Relaxed point defects in Sc3Al5O12 (Ia-3d)

Each is one defect in a periodic cell, named by the atoms that it adds and removes. Nearby atoms may have rearranged, and its site needn't be the most stable one. Unless it was free, the lattice is the bulk crystal's, which may come from another functional.

One O vacancy (Al20O47Sc12, charge +2), relaxed in r2SCAN:
79
Lattice="5.8353 5.8353 -5.8353 5.8353 5.8353 5.8353 5.8353 -5.8353 -5.8353" pbc="T T T"
O 11.315 0.651 -9.927
Al 10.168 0.036 -8.777
O 12.822 2.229 -8.415
O 9.091 1.227 -8.018
Al 11.683 2.876 -7.257
O 8.005 3.743 -7.225
O 7.651 -0.323 -6.424
O 12.303 4.109 -6.172
O 6.448 -4.065 -6.137
O 11.19 1.7 -5.992
Al 5.875 -0.007 -5.86
Al 8.8 -1.48 -5.804
Al 8.76 4.426 -5.789
Sc 14.556 4.383 -5.804
Sc 8.813 1.366 -5.728
O 6.564 1.807 -5.573
O 7.552 5.543 -5.215
O 13.396 6.174 -5.182
O 10.015 -0.327 -5.143
O 9.345 3.189 -4.751
O 8.126 -2.591 -4.649
O 13.849 2.543 -4.623
Sc 5.835 -2.929 -4.377
Al 5.847 2.936 -4.42
Sc 11.692 3.136 -4.362
O 6.155 -0.634 -4.102
O 11.343 5.21 -4.078
O 8.418 1.124 -3.556
O 14.871 4.694 -3.565
O 9.068 6.978 -3.552
O 4.649 2.293 -3.297
O 7 3.539 -3.263
O 12.847 8.135 -3.226
Sc 4.42 0.101 -3.064
Sc 7.295 5.815 -3.002
Al 7.26 -0.018 -2.911
Al 8.748 2.892 -2.939
Al 14.55 2.895 -2.894
Al 10.21 5.837 -2.903
Sc 13.129 5.876 -2.911
Al 8.722 8.716 -2.9
Sc 10.086 -0.08 -2.814
O 10.581 2.194 -2.716
O 4.686 -2.314 -2.559
O 12.819 3.6 -2.572
O 8.388 -1.179 -2.256
O 9.095 4.635 -2.332
O 2.595 1.085 -2.214
O 6.131 0.677 -1.784
O 5.488 5.171 -1.842
O 11.369 6.481 -1.763
Sc 5.834 2.887 -1.486
Al 11.655 2.881 -1.48
Sc 11.575 8.695 -1.467
O 8.128 2.598 -1.179
O 3.565 3.234 -1.165
O 9.353 8.426 -1.129
O 4.087 -0.287 -0.57
O 9.851 0.311 -0.634
O 7.603 6.109 -0.612
O 11.018 4.078 -0.357
Al 5.844 5.747 -0.202
Al 5.822 0.04 -0.017
Al 11.61 0.044 -0.003
Sc 2.949 1.483 0.023
Al 8.716 1.467 0.005
Sc 8.807 4.377 -0.028
Al 8.717 7.286 0.033
O 5.21 1.786 0.325
O 6.45 4.108 0.332
O 11.036 9.926 0.265
O 9.97 6.213 0.604
O 9.412 2.572 1.153
Al 5.837 2.938 1.471
O 8.498 4.707 2.141
O 4.645 3.529 2.618
Al 8.8 2.932 2.867
Al 7.647 5.352 3.505
O 6.011 5.363 3.955

One O vacancy (Al20O47Sc12), loosely relaxed in r2SCAN:
79
Lattice="5.8353 5.8353 -5.8353 5.8353 5.8353 5.8353 5.8353 -5.8353 -5.8353" pbc="T T T"
O 11.352 0.634 -9.915
Al 10.217 0.002 -8.751
Al 8.753 2.924 -8.745
O 12.827 2.27 -8.423
O 9.089 1.163 -8.091
Al 11.674 2.897 -7.272
O 8.101 3.229 -6.99
O 7.612 -0.316 -6.443
O 12.299 4.104 -6.173
O 6.479 -4.071 -6.146
O 11.114 1.746 -6.061
Al 8.742 4.384 -5.851
Al 8.777 -1.456 -5.816
Al 5.838 -0.005 -5.828
Sc 8.741 1.463 -5.807
Sc 14.588 4.384 -5.843
O 6.474 1.755 -5.507
O 9.953 -0.32 -5.165
O 7.588 5.516 -5.197
O 13.426 6.164 -5.2
O 8.122 -2.594 -4.666
O 13.928 2.613 -4.68
O 9.385 3.254 -4.683
Sc 5.832 -2.914 -4.366
Al 5.83 2.92 -4.378
Sc 11.674 3.015 -4.373
O 6.141 -0.655 -4.071
O 11.346 5.207 -4.089
O 8.419 1.16 -3.565
O 14.91 4.683 -3.559
O 9.068 6.989 -3.546
O 4.661 2.288 -3.246
O 6.991 3.555 -3.236
O 12.84 8.107 -3.241
Sc 4.325 0.005 -2.912
Al 7.28 -0.001 -2.919
Sc 10.215 -0.019 -2.901
Al 8.756 2.911 -2.926
Al 14.579 2.924 -2.919
Sc 7.296 5.821 -2.928
Al 10.215 5.838 -2.914
Sc 13.139 5.851 -2.907
Al 8.75 8.743 -2.912
O 4.666 -2.298 -2.562
O 10.545 2.241 -2.637
O 12.826 3.593 -2.589
O 8.426 -1.16 -2.278
O 2.558 1.166 -2.324
O 9.092 4.66 -2.291
O 6.153 0.661 -1.761
O 11.362 6.464 -1.755
O 5.514 5.205 -1.749
Sc 5.836 2.903 -1.463
Al 11.675 2.905 -1.466
Sc 11.682 8.766 -1.459
O 8.145 2.589 -1.167
O 3.549 3.239 -1.16
O 9.384 8.432 -1.152
O 4.062 -0.303 -0.649
O 9.917 0.32 -0.638
O 7.608 6.136 -0.634
O 11.028 4.069 -0.33
Al 5.83 0.02 -0.014
Sc 2.894 1.461 -0.016
Al 8.761 1.458 0.006
Sc 8.777 4.372 0.004
Al 5.864 5.806 0.01
Al 8.745 7.296 0.009
O 5.19 1.76 0.325
O 6.485 4.05 0.307
O 11.041 9.915 0.308
O 9.916 6.164 0.637
O 9.402 2.591 1.17
Al 5.838 2.912 1.464
O 8.435 4.677 2.269
O 4.675 3.538 2.607
Al 7.2 5.886 2.756
O 6.164 5.214 4.054
Al 5.843 5.839 5.822

One O vacancy (Al40O95Sc24, charge +1, atomic moments summing to 0.4 μB), relaxed in r2SCAN:
159
Lattice="0 0 -11.6705 0 11.6705 0 11.6705 0 0" pbc="T T T"
Al 5.835 0.004 -11.666
Sc 2.925 1.463 -11.665
Al 8.76 1.456 -11.657
Al 2.922 4.373 -11.662
Sc 8.767 4.369 -11.669
Al 0.006 5.824 -11.668
Al 5.846 5.828 -11.669
Sc 2.93 7.29 -11.661
Al 8.755 7.286 -11.665
Sc 8.738 10.199 -11.647
O 11.058 9.916 -11.371
O 5.201 1.761 -11.342
O 6.492 4.068 -11.346
O 0.64 7.583 -11.345
O 7.594 0.324 -11.028
O 4.091 5.504 -11.028
O 9.92 6.149 -11.033
O 1.761 11.348 -11.045
O 9.402 2.589 -10.494
O 2.285 3.237 -10.499
O 8.118 8.426 -10.503
O 3.565 9.077 -10.514
Sc 0.007 2.915 -10.204
Al 5.851 2.913 -10.202
Al 0.009 8.757 -10.22
Sc 5.841 8.75 -10.208
O 11.357 0.644 -9.933
O 0.321 5.182 -9.908
O 6.171 6.467 -9.913
O 5.523 11.035 -9.909
O 3.251 1.155 -9.39
O 8.452 4.673 -9.371
O 2.608 6.993 -9.392
O 9.078 10.514 -9.409
O 7.015 2.274 -9.065
O 4.687 3.545 -9.061
O 10.516 8.126 -9.079
O 1.176 9.39 -9.087
Al 10.213 0.008 -8.786
Al 1.468 5.83 -8.759
Sc 4.391 5.833 -8.755
Sc 10.217 5.835 -8.752
Al 2.929 8.752 -8.754
Sc 1.484 11.661 -8.804
Al 4.392 0.001 -8.743
Sc 7.3 0.002 -8.749
Al 2.926 2.913 -8.745
Al 8.769 2.913 -8.737
Al 7.307 5.837 -8.747
Al 8.76 8.76 -8.746
O 1.174 2.252 -8.416
O 10.526 3.524 -8.393
O 4.687 8.119 -8.428
O 7.009 9.405 -8.421
O 9.109 1.16 -8.082
O 2.604 4.672 -8.113
O 8.439 7.006 -8.109
O 3.248 10.514 -8.113
O 5.535 0.633 -7.582
O 6.17 5.199 -7.587
O 0.332 6.493 -7.606
O 11.356 11.025 -7.643
Al 0.029 2.887 -7.263
Sc 5.846 2.922 -7.287
Sc 0.011 8.727 -7.312
Al 5.848 8.759 -7.29
O 3.552 2.595 -6.978
O 8.124 3.233 -6.979
O 2.283 8.438 -6.995
O 9.413 9.097 -6.991
O 9.921 5.528 -6.476
O 4.086 6.16 -6.472
O 1.761 0.302 -6.437
O 7.63 11.361 -6.43
O 0.641 4.113 -6.177
O 5.207 9.921 -6.154
O 6.482 7.6 -6.149
O 11.164 1.737 -6.027
Al 0.001 11.616 -5.962
Al 0.01 5.869 -5.856
Al 5.848 0.003 -5.825
Al 2.91 1.462 -5.817
Sc 8.736 1.473 -5.808
Sc 2.939 4.392 -5.844
Al 8.759 4.391 -5.838
Al 5.844 5.839 -5.833
Al 2.926 7.301 -5.837
Sc 8.75 7.306 -5.837
Sc 2.954 10.211 -5.842
Al 8.803 10.228 -5.806
O 6.488 1.76 -5.5
O 5.202 4.08 -5.511
O 11.04 7.606 -5.517
O 0.63 9.933 -5.501
O 4.087 0.333 -5.195
O 7.597 5.518 -5.193
O 1.764 6.167 -5.2
O 9.999 11.364 -5.153
O 2.222 2.577 -4.656
O 9.406 3.258 -4.674
O 3.566 8.435 -4.674
O 8.137 9.088 -4.664
Al 5.837 2.922 -4.37
Sc 0.001 3.115 -4.377
Sc 5.838 8.752 -4.37
Al 11.666 8.763 -4.37
O 11.35 5.227 -4.092
O 5.52 6.47 -4.075
O 6.149 11.032 -4.069
O 8.43 1.151 -3.556
O 3.242 4.674 -3.565
O 2.601 10.514 -3.567
O 9.074 6.993 -3.549
O 4.667 2.285 -3.242
O 7.007 3.548 -3.233
O 1.162 8.121 -3.242
O 10.5 9.384 -3.224
Al 1.457 0.001 -2.952
Sc 4.376 0.008 -2.917
Al 7.278 0.007 -2.912
Al 2.911 2.928 -2.918
Al 8.77 2.904 -2.924
Al 4.383 5.83 -2.918
Sc 7.297 5.822 -2.92
Al 10.216 5.845 -2.911
Sc 1.48 5.861 -2.905
Al 8.747 8.738 -2.908
Al 2.922 8.754 -2.917
Sc 10.141 11.609 -2.844
O 10.59 2.195 -2.671
O 1.151 3.607 -2.593
O 6.994 8.117 -2.595
O 4.672 9.393 -2.588
O 2.569 1.172 -2.302
O 9.111 4.651 -2.289
O 3.244 6.994 -2.283
O 8.414 10.51 -2.269
O 6.155 0.652 -1.751
O 5.516 5.187 -1.755
O 11.359 6.476 -1.755
O 0.302 11.067 -1.807
Al 0.009 2.897 -1.473
Sc 5.836 2.919 -1.452
Sc 0.005 8.721 -1.453
Al 5.834 8.752 -1.454
O 8.159 2.587 -1.168
O 3.546 3.234 -1.16
O 9.386 8.429 -1.153
O 2.273 9.078 -1.164
O 9.913 0.316 -0.638
O 1.766 5.516 -0.629
O 7.604 6.145 -0.646
O 4.077 11.359 -0.645
O 0.651 1.756 -0.325
O 11.035 4.061 -0.334
O 5.204 7.586 -0.319
O 6.474 9.916 -0.319
Al 0.007 0.007 -0.011
Al 2.927 10.21 -0.007
